Relaxed structures from a DFT study of interstitial O near the interface of amorphous HfO2 on amorphous In3GaZn2O8

They can include metastable forms and reference structures, such as a clean host or a free molecule. Learned potentials proposed many of the starting structures, and made any amorphous part.

A periodic cell (Ga10Hf40In30O161Zn20, charge -2), relaxed in r2SCAN:
261
Lattice="11 0 0 0 11 0 0 0 26.6804" pbc="T T T"
In 1.728 9.26 0.25
O 4.368 5.768 0.339
O 5.078 0.027 0.514
Ga 0.838 4.095 0.733
O 3.476 8.276 0.735
In 9.631 1.848 0.948
O 10.522 5.414 0.934
Zn 5.121 1.888 1.081
O 0.405 7.805 1.133
O 7.023 5.306 1.436
Zn 6.918 7.396 1.406
O 7.422 9.679 1.484
O 8.86 7.356 1.595
In 9.626 9.394 1.803
O 0.608 2.62 1.91
In 4.889 9.516 1.948
O 0.718 10.221 1.901
In 1.904 0.957 1.974
O 1.96 5.068 1.958
In 3.677 6.526 2.12
Zn 7.256 0.433 2.312
O 3.599 2.163 2.392
In 8.901 5.279 2.359
Ga 0.743 6.463 2.4
O 9.264 0.412 2.481
O 6.449 2.282 2.538
Zn 5.959 4.125 2.477
O 9.162 3.206 2.742
O 5.409 7.62 2.759
O 3.154 10.419 2.928
Zn 3.051 3.808 3.241
O 2.126 7.344 3.292
O 4.62 5.03 3.463
O 5.809 10.715 3.534
O 10.53 5.936 3.676
In 1.556 9.259 3.696
Zn 4.277 0.876 3.812
O 10.287 9.084 3.894
Zn 7.799 2.465 3.998
In 0.026 3.361 3.976
O 0.724 1.247 4.25
O 7.911 5.614 4.247
In 9.973 0.112 4.537
O 1.898 3.928 4.743
In 5.814 6.589 4.662
In 9.288 7.371 4.719
O 7.334 8.108 4.831
O 8.046 0.711 4.938
In 6.676 9.949 5.299
O 3.555 1.334 5.478
O 9.8 3.621 5.602
O 7.074 3.103 5.705
O 3.874 6.907 5.651
O 1.885 9.288 5.744
Ga 8.107 4.654 5.876
In 1.602 1.101 6.206
In 2.676 5.224 6.178
O 4.785 9.683 6.308
O 6.364 5.542 6.371
Ga 3.386 8.455 6.514
O 10.736 10.971 6.52
O 9.951 7.922 6.6
Ga 4.332 0.398 6.891
Zn 5.536 3.584 6.934
In 7.671 1.424 6.996
Zn 0.414 9.111 7.043
O 7.511 10.342 7.154
O 1.011 5.504 7.332
O 5.613 1.569 7.404
O 8.899 5.293 7.438
O 3.87 4.275 7.525
In 10.619 3.933 7.649
O 2.794 0.246 7.849
O 0.923 2.235 7.851
Ga 9.224 7.01 7.996
O 9.169 2.307 8.055
Zn 6.302 6.077 8.183
O 2.815 8.082 8.239
In 10.384 0.512 8.541
O 7.588 7.5 8.748
O 6.372 4.089 8.809
Zn 1.496 6.638 8.839
O 0.623 9.68 8.93
In 7.12 9.612 9.045
Zn 2.133 1.983 9.343
O 10.534 6.993 9.318
Zn 5.498 1.322 9.453
In 2.791 9.844 9.489
O 5.157 10.366 9.512
O 7.376 1.25 9.648
In 4.335 4.459 9.636
O 9.115 10.005 9.595
O 4.014 2.405 9.811
In 8.083 3.37 9.752
O 10.122 4.236 9.795
O 5.211 6.463 9.787
O 2.597 5.678 10.143
Ga 10.62 8.733 10.327
O 10.514 1.222 10.452
O 2.326 0.478 10.689
Ga 9.845 5.836 10.852
In 6.958 6.962 10.976
O 1.66 2.978 11.08
O 8.024 5.198 11.126
In 8.65 0.552 11.175
In 3.597 7.235 11.2
O 1.246 7.902 11.202
O 6.833 9.063 11.194
O 9.226 7.556 11.373
O 3.685 9.23 11.39
Ga 5.299 10.107 11.541
In 10.652 2.954 11.646
Zn 0.797 0.296 11.799
O 8.555 2.671 11.764
In 3.553 1.919 11.904
O 4.08 4.053 11.925
O 10.543 9.821 11.886
In 1.995 4.821 12.01
O 5.418 0.884 12.175
O 10.826 5.083 12.303
O 5.443 6.79 12.451
Zn 7.976 4.173 12.905
In 8.649 8.869 12.913
O 7.908 10.841 12.922
O 3.046 6.334 13.083
O 10.813 1.346 13.209
Ga 4.785 5.194 13.212
In 0.733 8.395 13.188
O 2.648 0.884 13.525
O 5.282 9.813 13.649
O 6.261 4.148 13.681
O 1.494 3.679 13.762
O 7.576 7.515 14.009
Zn 5.724 7.905 14.056
Hf 6.363 0.448 14.185
Zn 3.438 10.254 14.3
O 0.894 6.689 14.399
O 10.101 9.025 14.398
O 9.061 4.533 14.458
Hf 0.07 4.904 14.564
Zn 9.864 10.975 14.575
Hf 1.218 1.836 14.688
O 2.192 8.829 14.654
O 5.184 1.93 15.038
O 4.316 5.263 15.065
O 8.143 0.437 15.322
Hf 2.837 6.751 15.274
Zn 8.417 6.739 15.488
O 0.522 0.134 15.65
O 10.829 3.053 15.669
Hf 5.815 3.91 15.665
O 4.654 7.94 15.663
O 2.562 2.282 16.168
O 5.902 10.772 16.173
O 7.443 2.725 16.331
O 1.696 5.195 16.251
O 10.015 5.878 16.294
O 3.163 10.633 16.324
O 7.084 5.349 16.371
Hf 9.101 3.877 16.566
Hf 1.393 9.643 16.664
Hf 4.306 1.245 16.8
O 7.536 7.92 17.013
O 2.215 7.661 17.101
Hf 5.678 8.898 17.11
Hf 7.744 0.845 17.234
O 4.753 3.412 17.299
O 10.698 8.24 17.443
Hf 1.873 3.432 17.685
Hf 0.556 6.353 17.665
O 9.425 10.656 17.66
O 10.977 4.187 17.848
O 9.239 2.091 18.134
O 5.897 1.265 18.307
Hf 6.993 6.034 18.315
Hf 8.965 8.778 18.338
O 8.517 4.634 18.351
O 5.235 7.387 18.422
O 4.45 9.882 18.544
O 7.163 10.01 18.509
O 1.303 10.57 18.501
O 3.308 2.016 18.634
O 2.173 5.062 18.882
O 0.858 2.092 19.016
Hf 10.48 0.562 19.155
Hf 5.169 3.021 19.373
O 5.909 4.851 19.367
Hf 9.961 3.647 19.516
O 8.255 7.17 19.489
Hf 3.679 8.18 19.538
O 10.661 5.974 19.592
O 1.574 7.74 19.817
Hf 2.463 0.731 19.999
O 9.979 9.437 20.01
Hf 5.879 10.743 19.975
O 6.797 2.437 20.44
O 4.471 1.067 20.683
O 9.771 1.883 20.674
Hf 1.511 5.763 20.658
O 3.658 6.562 20.735
O 2.719 9.78 20.805
O 8.705 4.533 20.86
O 5.066 9.032 20.933
O 0.61 0.205 20.967
O 0.418 3.96 21.07
O 4.347 3.7 21.195
Hf 9.273 6.404 21.152
Hf 0.703 9.1 21.176
O 7.264 10.688 21.387
O 2.264 1.947 21.685
Hf 7.372 3.474 21.948
O 0.081 7.016 21.947
Hf 0.278 2.115 22.053
O 7.983 7.673 22.087
Hf 4.398 5.491 22.273
O 6.415 5.244 22.416
Hf 4.104 2.151 22.624
O 2.236 5.62 22.568
Hf 3.88 9.175 22.621
Hf 8.191 9.578 22.647
O 10.205 9.445 22.798
O 1.952 8.581 22.852
O 4.214 0.059 23.124
O 8.839 2.662 23.232
O 8.891 5.505 23.159
O 6.148 2.357 23.258
O 4.797 7.413 23.32
O 0.605 0.667 23.723
O 4.008 4.042 23.661
O 0.405 3.228 23.804
Hf 7.263 6.643 23.817
Hf 1.323 6.876 23.817
O 7.287 8.706 24.276
O 8.613 10.974 24.251
O 3.177 1.828 24.547
Hf 9.722 4.214 24.5
Hf 7.508 1.742 24.669
Hf 10.494 10.26 24.686
O 6.132 0.217 24.93
O 10.927 5.907 24.941
O 3.717 9.238 24.887
O 5.748 5.808 24.997
O 2.798 6.326 25.068
O 0.564 8.512 25.247
Hf 4.126 0.154 25.268
Hf 1.164 1.907 25.257
O 8.055 3.541 25.483
Hf 3.87 4.338 25.618
O 8.356 6.343 25.559
Hf 4.477 7.404 25.587
Hf 7.283 9.929 26.088
O 10.841 0.589 26.199
O 10.6 3.154 26.2
O 9.287 9.183 26.232
O 5.311 3.156 26.344
O 2.177 3.515 26.279
Zn 6.784 4.733 26.299
Hf 10.024 7.127 26.364
O 2.387 0.325 26.523
O 7.924 0.999 26.644
O 6.036 8.32 26.564

A periodic cell (Ga10Hf40In30O161Zn20, charge -2), relaxed in r2SCAN:
261
Lattice="11 0 0 0 11 0 0 0 26.6804" pbc="T T T"
In 1.714 9.25 0.248
O 4.34 5.742 0.326
O 5.043 0.022 0.505
Ga 0.839 4.085 0.734
O 3.462 8.264 0.723
In 9.62 1.84 0.942
O 10.51 5.402 0.92
Zn 5.068 1.884 1.073
O 0.386 7.799 1.125
O 7.004 5.3 1.427
Zn 6.896 7.388 1.41
O 7.403 9.665 1.47
O 8.841 7.346 1.588
In 9.602 9.392 1.788
O 0.586 2.613 1.908
In 4.866 9.511 1.941
O 0.694 10.225 1.89
In 1.889 0.959 1.959
O 1.938 5.056 1.975
In 3.655 6.511 2.106
Zn 7.217 0.43 2.269
In 8.881 5.272 2.349
O 3.572 2.167 2.417
Ga 0.723 6.459 2.396
O 9.23 0.411 2.475
O 6.433 2.286 2.5
Zn 5.922 4.125 2.457
O 9.146 3.205 2.759
O 5.382 7.614 2.757
O 3.125 10.415 2.918
Zn 3.026 3.806 3.297
O 2.105 7.35 3.279
O 4.599 5.027 3.466
O 5.778 10.721 3.527
O 10.502 5.935 3.668
In 1.524 9.26 3.687
Zn 4.228 0.853 3.838
O 10.252 9.093 3.882
Zn 7.751 2.452 3.973
In 10.998 3.38 3.993
O 7.882 5.627 4.242
O 0.683 1.277 4.267
In 9.938 0.127 4.524
In 5.769 6.59 4.676
In 9.24 7.38 4.691
O 1.857 3.971 4.785
O 8.001 0.707 4.939
O 7.285 8.114 4.854
In 6.634 9.961 5.312
O 3.489 1.345 5.491
O 9.783 3.65 5.637
O 7.045 3.111 5.681
O 3.827 6.925 5.651
O 1.838 9.322 5.737
Ga 8.081 4.664 5.868
In 1.529 1.135 6.241
In 2.612 5.272 6.244
O 4.737 9.725 6.301
O 6.326 5.543 6.389
O 10.646 0.029 6.527
Ga 3.348 8.487 6.502
O 9.92 7.931 6.565
Ga 4.255 0.419 6.918
Zn 5.505 3.607 6.894
In 7.63 1.437 6.971
Zn 0.336 9.169 7.001
O 7.458 10.359 7.192
O 5.568 1.581 7.405
O 8.838 5.326 7.437
O 3.841 4.264 7.521
O 0.998 5.546 7.467
In 10.574 3.974 7.682
O 2.716 0.285 7.885
O 0.853 2.256 7.914
Ga 9.17 7.055 7.967
O 9.092 2.307 8.089
Zn 6.407 6.067 8.227
O 2.822 8.115 8.222
In 10.304 0.55 8.596
O 6.366 4.067 8.792
O 7.569 7.57 8.753
O 0.489 9.743 8.876
Zn 1.466 6.75 8.974
In 7.019 9.661 9.08
O 10.404 6.998 9.331
Zn 5.438 1.318 9.434
Zn 2.136 1.954 9.352
In 2.625 9.788 9.536
O 4.969 10.398 9.542
In 4.365 4.476 9.597
O 7.307 1.194 9.71
O 9.05 10.002 9.731
In 8.025 3.339 9.792
O 10.036 4.222 9.79
O 4.004 2.45 9.86
O 5.35 6.433 9.876
O 2.698 5.698 10.165
Ga 10.506 8.777 10.325
O 10.428 1.142 10.565
O 2.318 0.473 10.727
O 1.358 7.989 10.696
Ga 9.793 5.883 10.843
O 1.667 2.99 11.117
In 7.096 7.123 11.136
In 3.835 7.213 11.135
O 6.627 9.134 11.13
O 7.996 5.25 11.162
In 8.513 0.497 11.284
O 9.223 7.652 11.452
O 3.555 9.187 11.547
Ga 5.144 10.167 11.549
In 10.618 2.974 11.579
O 8.496 2.669 11.806
Zn 0.818 0.361 11.914
In 3.557 1.97 11.918
O 4.089 4.139 12.002
In 2.028 4.869 11.99
O 10.874 9.664 12.067
O 5.439 0.931 12.2
O 10.827 5.064 12.196
O 5.468 6.794 12.573
In 1.368 8.272 12.806
Zn 8.006 4.206 12.921
O 2.769 6.651 13.095
O 8.055 10.673 13.075
O 10.881 1.514 13.228
Ga 4.934 5.152 13.27
In 9.375 8.77 13.408
O 2.613 1.016 13.55
O 5.191 9.891 13.646
O 1.547 4.043 13.835
O 6.315 4.07 13.773
O 10.86 7.192 13.777
O 7.722 7.752 14.038
Zn 5.881 8.107 14.011
Hf 6.399 0.451 14.183
Hf 10.983 5.321 14.443
Zn 3.396 10.373 14.353
O 8.931 4.89 14.459
Zn 9.874 0.492 14.632
Hf 1.274 2.204 14.682
O 2.182 8.803 14.731
O 4.324 5.35 15.031
O 10.49 9.668 14.967
O 5.207 1.933 15.099
O 8.114 0.699 15.345
O 10.675 3.312 15.369
Hf 3.117 7.01 15.414
Zn 8.263 6.655 15.469
O 4.876 8.024 15.682
Hf 5.792 3.904 15.765
O 0.488 0.793 15.926
O 1.496 5.858 15.877
O 5.913 10.752 16.144
O 2.611 2.554 16.19
O 2.998 10.778 16.245
O 7.447 2.87 16.438
O 6.955 5.436 16.434
O 9.991 5.987 16.352
Hf 0.978 9.941 16.401
Hf 9.159 4.016 16.495
Hf 4.287 1.199 16.809
O 7.63 7.931 17.037
Hf 5.831 8.954 17.206
Hf 7.781 0.951 17.277
O 4.72 3.451 17.397
O 2.603 7.627 17.382
O 10.831 8.29 17.441
O 9.466 10.653 17.62
O 0.104 4.132 17.713
Hf 0.652 6.427 17.674
Hf 1.975 3.32 17.908
O 9.296 2.086 18.151
O 5.924 1.27 18.286
O 8.582 4.656 18.332
Hf 9.038 8.775 18.306
Hf 7.018 6.04 18.383
O 5.315 7.394 18.441
O 4.474 9.899 18.517
O 7.227 10.031 18.528
O 1.226 10.627 18.461
O 3.341 1.876 18.632
O 2.199 5.119 18.795
O 0.901 2.107 19.15
Hf 10.488 0.528 19.179
Hf 3.53 8.126 19.254
Hf 5.218 2.995 19.409
Hf 10.033 3.659 19.461
O 5.978 4.831 19.458
O 8.32 7.188 19.5
O 10.662 5.87 19.559
O 1.439 7.687 19.747
Hf 2.477 0.63 20.014
O 9.971 9.469 20.003
Hf 5.928 10.737 20.031
O 6.822 2.402 20.468
O 4.5 1.053 20.694
O 9.81 1.905 20.683
Hf 1.507 5.76 20.651
O 3.609 6.628 20.657
O 2.723 9.668 20.693
O 8.745 4.482 20.826
O 0.633 0.155 20.992
O 5.158 9.112 20.963
O 4.263 3.684 21.13
O 0.483 3.963 21.062
Hf 9.28 6.355 21.144
Hf 0.687 9.061 21.163
O 7.37 10.733 21.384
O 2.288 1.886 21.682
O 0.077 6.976 21.923
Hf 0.314 2.108 22.038
Hf 7.429 3.462 21.961
O 7.997 7.63 22.087
Hf 4.393 5.496 22.168
O 6.402 5.205 22.394
O 2.261 5.639 22.544
Hf 3.911 9.128 22.538
Hf 4.113 2.14 22.614
Hf 8.19 9.545 22.642
O 1.948 8.565 22.806
O 10.2 9.407 22.798
O 4.174 0.026 23.101
O 8.857 5.43 23.133
O 6.155 2.345 23.247
O 8.846 2.626 23.261
O 4.793 7.364 23.278
O 4.028 4.06 23.606
O 0.601 0.657 23.719
O 0.408 3.222 23.793
Hf 7.243 6.608 23.799
Hf 1.335 6.878 23.81
O 7.258 8.671 24.263
O 8.598 10.935 24.254
O 3.19 1.835 24.537
Hf 9.72 4.196 24.51
Hf 7.5 1.72 24.67
Hf 10.49 10.25 24.677
O 6.117 0.193 24.919
O 10.919 5.905 24.911
O 3.723 9.201 24.86
O 5.745 5.792 25.001
O 2.787 6.31 25.059
Hf 4.109 0.12 25.236
O 0.568 8.505 25.235
Hf 1.161 1.898 25.251
O 8.051 3.516 25.495
O 8.361 6.315 25.53
Hf 3.866 4.321 25.573
Hf 4.47 7.385 25.575
Hf 7.272 9.899 26.066
O 10.826 0.581 26.191
O 10.601 3.14 26.195
O 9.279 9.16 26.22
O 5.298 3.144 26.33
O 2.172 3.511 26.268
Zn 6.769 4.705 26.297
Hf 10.016 7.111 26.348
O 2.37 0.313 26.497
O 7.913 0.973 26.641
O 6.023 8.302 26.56

A periodic cell (Ga10Hf40In30O161Zn20, charge -1, net moment 1 μB), relaxed in r2SCAN:
261
Lattice="11 0 0 0 11 0 0 0 26.6804" pbc="T T T"
O 4.339 5.744 0.33
In 1.716 9.252 0.255
O 5.056 0.015 0.502
Ga 0.839 4.088 0.735
O 3.464 8.265 0.726
In 9.625 1.84 0.945
O 10.509 5.402 0.917
Zn 5.075 1.88 1.071
O 0.386 7.801 1.129
O 7.005 5.298 1.427
Zn 6.897 7.386 1.414
O 7.406 9.667 1.477
O 8.842 7.346 1.589
In 9.606 9.392 1.791
O 0.586 2.615 1.907
In 4.869 9.51 1.946
O 0.697 10.227 1.895
In 1.89 0.961 1.959
O 1.938 5.057 1.977
In 3.655 6.511 2.112
Zn 7.221 0.428 2.28
In 8.882 5.271 2.348
O 3.575 2.169 2.41
Ga 0.724 6.46 2.399
O 9.233 0.412 2.475
O 6.431 2.283 2.503
Zn 5.92 4.123 2.455
O 9.148 3.205 2.761
O 5.384 7.613 2.76
O 3.129 10.418 2.919
Zn 3.026 3.805 3.294
O 2.107 7.349 3.285
O 4.6 5.026 3.469
O 5.781 10.719 3.534
O 10.505 5.93 3.669
In 1.531 9.261 3.69
Zn 4.235 0.861 3.829
O 10.258 9.093 3.886
Zn 7.751 2.453 3.969
In 10.998 3.387 3.99
O 7.886 5.627 4.244
O 0.685 1.282 4.267
In 9.944 0.129 4.518
In 5.773 6.587 4.672
In 9.244 7.381 4.689
O 1.859 3.964 4.788
O 8.006 0.705 4.936
O 7.288 8.109 4.867
In 6.639 9.957 5.315
O 3.493 1.351 5.483
O 9.787 3.652 5.642
O 7.05 3.11 5.679
O 3.833 6.923 5.658
O 1.848 9.325 5.742
Ga 8.086 4.663 5.866
In 1.534 1.145 6.233
In 2.614 5.271 6.235
O 4.745 9.723 6.312
O 6.326 5.536 6.384
O 10.653 0.032 6.525
Ga 3.355 8.484 6.504
O 9.921 7.93 6.568
Ga 4.26 0.424 6.9
Zn 5.505 3.605 6.883
In 7.64 1.439 6.959
Zn 0.338 9.171 6.992
O 7.47 10.362 7.195
O 5.576 1.579 7.402
O 8.833 5.322 7.447
O 3.839 4.256 7.516
O 1.004 5.543 7.468
In 10.577 3.976 7.676
O 2.731 0.3 7.888
O 0.853 2.255 7.916
Ga 9.171 7.052 7.965
O 9.089 2.311 8.097
Zn 6.402 6.07 8.209
O 2.834 8.112 8.232
In 10.315 0.556 8.583
O 6.361 4.072 8.796
O 7.568 7.568 8.764
O 0.505 9.746 8.873
Zn 1.473 6.747 8.966
In 7.032 9.673 9.083
Zn 2.15 1.948 9.34
O 10.409 7 9.331
Zn 5.438 1.313 9.415
In 2.648 9.794 9.525
In 4.361 4.475 9.583
O 4.982 10.39 9.565
O 7.305 1.182 9.716
O 9.064 9.999 9.732
In 8.021 3.339 9.784
O 10.041 4.227 9.796
O 4.011 2.447 9.862
O 5.337 6.443 9.86
O 2.696 5.695 10.173
Ga 10.521 8.778 10.301
O 10.436 1.142 10.555
O 2.334 0.468 10.726
O 1.359 7.989 10.703
Ga 9.794 5.879 10.838
O 1.67 2.982 11.124
In 7.078 7.114 11.078
In 3.827 7.212 11.133
O 7.995 5.248 11.169
O 6.67 9.149 11.16
In 8.519 0.499 11.275
O 9.214 7.645 11.435
In 10.618 2.983 11.557
O 3.571 9.183 11.563
Ga 5.163 10.162 11.557
O 8.502 2.667 11.799
Zn 0.818 0.357 11.879
In 3.577 1.964 11.911
O 4.095 4.133 12.002
In 2.036 4.855 11.995
O 10.868 9.659 12.079
O 5.468 0.929 12.221
O 10.837 5.092 12.211
O 5.475 6.785 12.567
In 1.356 8.265 12.8
Zn 7.999 4.194 12.921
O 2.745 6.641 13.113
O 8.162 10.695 13.116
O 10.867 1.501 13.202
Ga 4.959 5.134 13.263
In 9.326 8.743 13.319
O 2.63 1.023 13.542
O 5.218 9.897 13.66
O 1.534 4.017 13.841
O 6.317 4.038 13.795
O 10.825 7.235 13.837
Zn 5.879 8.096 14.005
O 7.727 7.785 14.105
Hf 6.386 0.476 14.207
Zn 3.397 10.38 14.331
Zn 9.804 0.447 14.522
O 8.939 4.857 14.462
Hf 10.974 5.316 14.456
Hf 1.253 2.184 14.641
O 2.203 8.796 14.693
O 4.312 5.336 15.011
O 10.537 9.628 15.023
O 5.177 1.92 15.125
O 8.112 0.74 15.35
O 10.673 3.25 15.389
Hf 3.114 7.004 15.375
Zn 8.267 6.64 15.493
O 0.471 0.537 15.739
O 4.868 8.008 15.673
Hf 5.76 3.906 15.786
O 1.505 5.853 15.876
O 2.498 2.419 16.227
O 5.93 10.759 16.157
O 9.996 5.958 16.342
O 3.041 10.715 16.253
O 6.921 5.445 16.427
O 7.407 2.88 16.474
Hf 9.155 3.978 16.508
Hf 1.133 9.777 16.506
Hf 4.282 1.165 16.845
O 7.613 7.924 17.058
Hf 5.812 8.948 17.203
Hf 7.769 0.958 17.29
O 2.503 7.791 17.314
O 4.606 3.456 17.378
O 10.795 8.279 17.445
O 9.427 10.679 17.649
O 0.135 4.145 17.713
Hf 0.639 6.414 17.678
Hf 2.022 3.339 17.92
O 9.316 2.123 18.109
O 5.92 1.284 18.297
O 8.59 4.686 18.316
Hf 9.012 8.793 18.331
Hf 7.019 6.055 18.373
O 5.272 7.403 18.429
O 1.237 10.63 18.43
O 4.461 9.931 18.502
O 7.199 10.024 18.537
O 3.352 1.868 18.657
O 2.203 5.185 18.77
O 0.921 2.113 19.129
Hf 10.493 0.55 19.17
Hf 3.524 8.163 19.287
Hf 5.213 3.005 19.42
O 5.95 4.837 19.401
Hf 10.047 3.683 19.456
O 8.308 7.201 19.515
O 10.66 5.885 19.558
O 1.44 7.713 19.749
O 9.976 9.488 20.001
Hf 5.905 10.727 20.036
Hf 2.481 0.655 20.05
O 6.821 2.438 20.473
O 4.5 1.06 20.714
O 9.811 1.922 20.657
Hf 1.509 5.784 20.654
O 3.6 6.645 20.667
O 2.705 9.692 20.703
O 8.742 4.493 20.809
O 5.105 9.088 20.92
O 0.623 0.173 20.982
O 0.493 3.971 21.046
O 4.255 3.695 21.127
Hf 9.275 6.362 21.153
Hf 0.677 9.075 21.177
O 7.333 10.714 21.398
O 2.281 1.899 21.701
O 0.078 6.986 21.919
Hf 0.299 2.12 22.048
Hf 7.443 3.48 21.976
O 8 7.636 22.098
Hf 4.386 5.506 22.18
O 6.397 5.215 22.382
O 2.255 5.645 22.546
Hf 4.121 2.15 22.627
Hf 3.903 9.128 22.553
Hf 8.187 9.549 22.659
O 1.948 8.572 22.812
O 10.201 9.413 22.798
O 4.177 0.026 23.102
O 8.845 5.417 23.125
O 6.163 2.356 23.247
O 8.869 2.622 23.254
O 4.8 7.371 23.276
O 4.028 4.065 23.609
O 0.594 0.667 23.716
O 0.418 3.235 23.792
Hf 7.237 6.611 23.805
Hf 1.336 6.882 23.822
O 7.255 8.675 24.271
O 8.603 10.938 24.257
O 3.197 1.838 24.541
Hf 9.725 4.2 24.514
Hf 7.507 1.719 24.671
Hf 10.493 10.254 24.686
O 6.121 0.199 24.917
O 10.916 5.91 24.909
O 3.727 9.2 24.858
O 5.742 5.792 25.002
O 2.789 6.314 25.059
Hf 4.114 0.12 25.24
O 0.57 8.508 25.238
Hf 1.166 1.901 25.251
O 8.049 3.521 25.483
O 8.363 6.316 25.524
Hf 3.868 4.322 25.579
Hf 4.472 7.387 25.587
Hf 7.269 9.905 26.077
O 10.835 0.581 26.194
O 10.601 3.139 26.192
O 9.279 9.164 26.223
O 5.3 3.145 26.333
O 2.172 3.515 26.269
Zn 6.77 4.703 26.298
Hf 10.014 7.115 26.352
O 2.377 0.314 26.498
O 7.918 0.978 26.64
O 6.026 8.301 26.566
